Relaxed structures: Fm-3m CaF2(110) on P-4m2 HgCdTe2(100) [zincblende (110)]

3 cells of CaF2(110) on 2 of HgCdTe2(100), with [1-1-2] along [001]; the film is strained by −1.4% and −1.9% in the plane and +1.6% along its normal. The learned potential PET-MAD placed the film on the substrate, for up to three pairs of terminations. DFT then relaxed up to 6 Å on each side of the interface, with the rest of the substrate held and the rest of the film rigid, and the same atoms of each slab alone.

The interface (30 Ca, 10 Cd, 60 F, 10 Hg and 20 Te atoms), relaxed in r2SCAN+rVV10:
130
Lattice="0 6.5552 0 -9.2178 0 0 0 0 56" pbc="T T F"
Te -6.916 4.779 7.308
Te -2.307 4.779 7.308
Hg -4.61 6.106 8.107
Hg -0.001 6.106 8.107
Cd -6.911 3.359 9.749
Cd -2.302 3.359 9.749
Te -9.216 1.704 9.851
Te -4.607 1.704 9.851
Hg -4.609 0 12.131
Hg 0 0 12.131
Te -6.913 4.909 12.131
Te -2.304 4.909 12.131
Te -4.609 1.646 14.435
Te 0 1.646 14.435
Cd -6.913 3.278 14.435
Cd -2.304 3.278 14.435
Hg -4.609 0 16.74
Hg 0 0 16.74
Te -6.913 4.909 16.74
Te -2.304 4.909 16.74
Te -4.609 1.646 19.044
Te 0 1.646 19.044
Cd -6.913 3.278 19.044
Cd -2.304 3.278 19.044
Hg -4.609 0 21.349
Hg 0 0 21.349
Te -6.913 4.909 21.349
Te -2.304 4.909 21.349
Te -4.609 1.646 23.653
Te 0 1.646 23.653
Cd -6.913 3.278 23.653
Cd -2.304 3.278 23.653
Te -7.028 5.001 25.886
Hg -4.599 6.458 25.906
Hg -0.203 0.139 26.003
Te -2.308 4.83 26.038
Cd -6.946 2.858 27.608
Te -4.618 1.523 28.226
Cd -2.256 3.017 28.249
Te -9.176 1.422 28.46
F -1.855 3.991 30.254
F -6.49 3.716 31.042
F -3.315 1.602 31.249
Ca -8.765 3.714 31.196
F -4.863 5.977 31.23
Ca -2.615 5.981 31.197
Ca -5.69 1.532 31.286
F -7.946 1.589 31.347
F -0.366 5.808 31.304
F -0.466 2.707 33
F -3.274 4.718 32.987
Ca -5.694 4.783 32.982
Ca -8.786 0.404 33.072
F -7.984 4.737 33.105
F -6.461 0.393 33.159
F -1.89 0.403 33.175
Ca -2.7 2.536 33.184
F -4.987 2.604 33.152
F -8.085 1.496 35.016
Ca -8.791 3.684 35.031
F -4.933 5.807 35.006
F -0.33 5.853 35.042
Ca -5.753 1.477 35.067
F -3.442 1.472 35.074
F -1.904 3.646 35.073
F -6.492 3.672 35.056
Ca -2.647 5.831 35.05
Ca -8.805 0.385 36.984
F -6.49 0.395 36.984
F -1.902 0.375 36.984
F -4.975 2.56 36.984
Ca -2.66 2.57 36.984
F -0.345 2.58 36.984
F -8.047 4.745 36.984
Ca -5.733 4.755 36.984
F -3.417 4.765 36.984
F -8.047 1.468 38.934
Ca -5.733 1.477 38.933
F -3.417 1.488 38.933
Ca -8.805 3.662 38.933
F -6.49 3.673 38.933
F -1.902 3.653 38.934
F -4.975 5.838 38.934
Ca -2.66 5.847 38.933
F -0.345 5.858 38.933
Ca -8.805 0.385 40.883
F -6.49 0.395 40.883
F -1.902 0.375 40.883
F -4.975 2.56 40.883
Ca -2.66 2.57 40.883
F -0.345 2.58 40.883
F -8.047 4.745 40.883
Ca -5.733 4.755 40.883
F -3.417 4.765 40.883
F -8.047 1.468 42.833
Ca -5.733 1.477 42.833
F -3.417 1.488 42.833
Ca -8.805 3.662 42.833
F -6.49 3.673 42.833
F -1.902 3.653 42.833
F -4.975 5.838 42.833
Ca -2.66 5.847 42.833
F -0.345 5.858 42.833
Ca -8.805 0.384 44.762
F -6.487 0.397 44.791
F -1.902 0.373 44.792
F -4.975 2.558 44.792
Ca -2.66 2.57 44.762
F -0.342 2.582 44.791
F -8.048 4.743 44.792
Ca -5.732 4.755 44.762
F -3.415 4.767 44.791
F -8.042 1.471 46.709
F -3.42 1.482 46.71
F -6.493 3.667 46.71
F -1.897 3.656 46.709
F -4.969 5.841 46.709
F -0.348 5.852 46.71
Ca -5.732 1.475 46.809
Ca -8.804 3.66 46.809
Ca -2.659 5.845 46.809
Ca -8.803 0.383 48.52
Ca -2.658 2.568 48.52
Ca -5.731 4.753 48.52
F -6.522 0.343 48.698
F -1.866 0.424 48.707
F -0.377 2.528 48.698
F -4.939 2.609 48.707
F -3.449 4.713 48.698
F -8.011 4.794 48.707

The strained slab of Fm-3m CaF2(110) alone (30 Ca and 60 F atoms), relaxed in r2SCAN+rVV10:
90
Lattice="0 6.5552 0 -9.2178 0 0 0 0 30.72" pbc="T T F"
F -8.01 1.548 6.589
F -3.443 1.472 6.59
F -6.516 3.657 6.59
F -1.865 3.733 6.589
F -0.371 5.843 6.59
F -4.937 5.918 6.589
Ca -5.726 1.51 6.755
Ca -8.799 3.695 6.755
Ca -2.654 5.88 6.755
Ca -8.799 0.418 8.475
Ca -2.654 2.603 8.475
Ca -5.727 4.788 8.475
F -6.489 0.423 8.569
F -1.892 0.413 8.569
F -4.965 2.598 8.569
F -0.344 2.608 8.569
F -8.037 4.783 8.569
F -3.416 4.793 8.569
F -8.043 1.5 10.484
Ca -5.727 1.511 10.515
F -3.412 1.521 10.484
Ca -8.8 3.696 10.515
F -6.485 3.706 10.484
F -1.897 3.685 10.484
F -4.97 5.87 10.484
Ca -2.655 5.881 10.515
F -0.339 5.891 10.484
Ca -8.8 0.418 12.435
F -6.485 0.429 12.435
F -1.898 0.408 12.436
F -4.97 2.593 12.436
Ca -2.655 2.603 12.435
F -0.34 2.614 12.435
F -8.043 4.779 12.436
Ca -5.728 4.788 12.435
F -3.413 4.799 12.435
F -8.043 1.501 14.385
Ca -5.728 1.511 14.385
F -3.413 1.521 14.385
Ca -8.8 3.696 14.385
F -6.485 3.706 14.385
F -1.898 3.686 14.385
F -4.97 5.871 14.385
Ca -2.655 5.881 14.385
F -0.34 5.891 14.385
Ca -8.8 0.418 16.335
F -6.485 0.429 16.335
F -1.898 0.408 16.335
F -4.97 2.593 16.335
Ca -2.655 2.603 16.335
F -0.34 2.614 16.335
F -8.043 4.779 16.335
Ca -5.728 4.788 16.335
F -3.413 4.799 16.335
F -8.043 1.501 18.285
Ca -5.728 1.511 18.285
F -3.413 1.521 18.285
Ca -8.8 3.696 18.285
F -6.485 3.706 18.285
F -1.898 3.686 18.285
F -4.97 5.871 18.285
Ca -2.655 5.881 18.285
F -0.34 5.891 18.285
Ca -8.8 0.418 20.214
F -6.482 0.431 20.243
F -1.898 0.407 20.244
F -4.97 2.592 20.244
Ca -2.655 2.603 20.214
F -0.337 2.616 20.243
F -8.043 4.777 20.244
Ca -5.728 4.788 20.214
F -3.41 4.801 20.243
F -8.037 1.504 22.16
F -3.416 1.515 22.162
F -6.488 3.7 22.162
F -1.892 3.689 22.16
F -4.965 5.874 22.16
F -0.343 5.885 22.162
Ca -5.727 1.508 22.26
Ca -8.8 3.693 22.26
Ca -2.655 5.878 22.26
Ca -8.799 0.416 23.972
Ca -2.653 2.601 23.972
Ca -5.726 4.786 23.972
F -6.517 0.376 24.15
F -1.861 0.457 24.158
F -4.934 2.643 24.158
F -0.372 2.561 24.15
F -3.444 4.746 24.15
F -8.007 4.828 24.158

The interface (30 Ca, 10 Cd, 60 F, 10 Hg and 20 Te atoms), relaxed in r2SCAN+rVV10:
130
Lattice="0 6.5552 0 -9.2178 0 0 0 0 56" pbc="T T F"
Te -9.214 1.51 7.204
Te -4.606 1.51 7.204
Cd -6.91 2.846 8.025
Cd -2.301 2.846 8.025
Hg -9.215 0.12 9.627
Hg -4.606 0.12 9.627
Te -6.912 4.975 9.796
Te -2.304 4.975 9.796
Te -4.609 1.646 12.05
Te 0 1.646 12.05
Cd -6.913 3.278 12.05
Cd -2.304 3.278 12.05
Hg -4.609 0 14.354
Hg 0 0 14.354
Te -6.913 4.909 14.354
Te -2.304 4.909 14.354
Te -4.609 1.646 16.658
Te 0 1.646 16.658
Cd -6.913 3.278 16.658
Cd -2.304 3.278 16.658
Hg -4.609 0 18.963
Hg 0 0 18.963
Te -6.913 4.909 18.963
Te -2.304 4.909 18.963
Te -4.609 1.646 21.267
Te 0 1.646 21.267
Cd -6.913 3.278 21.267
Cd -2.304 3.278 21.267
Hg -4.609 0 23.572
Hg 0 0 23.572
Te -6.913 4.909 23.572
Te -2.304 4.909 23.572
Te -4.651 1.711 25.819
Te -9.18 1.671 25.871
Cd -2.286 3.26 25.895
Cd -6.929 3.397 25.978
Hg -4.701 6.107 27.541
Hg -9.153 6.074 27.662
Te -2.341 4.834 28.194
Te -6.915 4.732 28.462
F -6.393 2.05 31.199
F -1.728 2.115 31.218
F -0.234 4.245 31.209
F -4.822 4.31 31.234
F -3.346 6.433 31.224
F -7.918 6.513 31.196
Ca -8.677 2.105 31.382
Ca -2.536 4.261 31.381
Ca -5.616 6.46 31.386
Ca -2.537 0.991 33.098
Ca -5.608 3.181 33.103
Ca -8.687 5.371 33.103
F -4.855 0.993 33.201
F -0.221 1.004 33.197
F -7.915 3.179 33.197
F -3.298 3.175 33.202
F -6.383 5.375 33.192
F -1.773 5.36 33.194
Ca -8.683 2.087 35.138
F -6.369 2.097 35.11
F -1.778 2.074 35.11
F -4.855 4.262 35.104
Ca -2.538 4.269 35.136
F -0.223 4.282 35.106
F -7.926 6.446 35.11
Ca -5.611 6.458 35.138
F -3.295 6.465 35.106
F -4.853 0.983 37.055
Ca -2.538 0.993 37.055
F -0.223 1.003 37.055
F -7.925 3.168 37.055
Ca -5.611 3.178 37.055
F -3.295 3.188 37.055
Ca -8.683 5.363 37.055
F -6.368 5.373 37.055
F -1.78 5.353 37.055
Ca -8.683 2.085 39.005
F -6.368 2.096 39.005
F -1.78 2.075 39.005
F -4.853 4.261 39.005
Ca -2.538 4.27 39.005
F -0.223 4.281 39.005
F -7.925 6.446 39.005
Ca -5.611 6.455 39.005
F -3.295 6.466 39.005
F -4.853 0.983 40.955
Ca -2.538 0.993 40.955
F -0.223 1.003 40.955
F -7.925 3.168 40.955
Ca -5.611 3.178 40.955
F -3.295 3.188 40.955
Ca -8.683 5.363 40.955
F -6.368 5.373 40.955
F -1.78 5.353 40.955
Ca -8.683 2.085 42.904
F -6.368 2.096 42.904
F -1.78 2.075 42.905
F -4.853 4.261 42.905
Ca -2.538 4.27 42.904
F -0.223 4.281 42.904
F -7.925 6.446 42.905
Ca -5.611 6.455 42.904
F -3.295 6.466 42.904
Ca -2.537 0.992 44.833
Ca -5.61 3.178 44.833
Ca -8.683 5.362 44.833
F -4.853 0.981 44.864
F -0.22 1.005 44.863
F -7.926 3.166 44.864
F -3.292 3.19 44.863
F -6.365 5.375 44.863
F -1.78 5.351 44.864
F -6.371 2.09 46.782
F -1.775 2.079 46.78
F -4.847 4.264 46.78
F -0.226 4.274 46.782
F -7.92 6.449 46.78
F -3.298 6.46 46.782
Ca -8.682 2.083 46.88
Ca -2.537 4.268 46.88
Ca -5.61 6.453 46.88
Ca -2.536 0.991 48.591
Ca -5.609 3.176 48.591
Ca -8.681 5.361 48.591
F -4.817 1.032 48.778
F -0.255 0.951 48.77
F -3.327 3.136 48.77
F -7.889 3.217 48.778
F -6.4 5.321 48.77
F -1.744 5.402 48.778
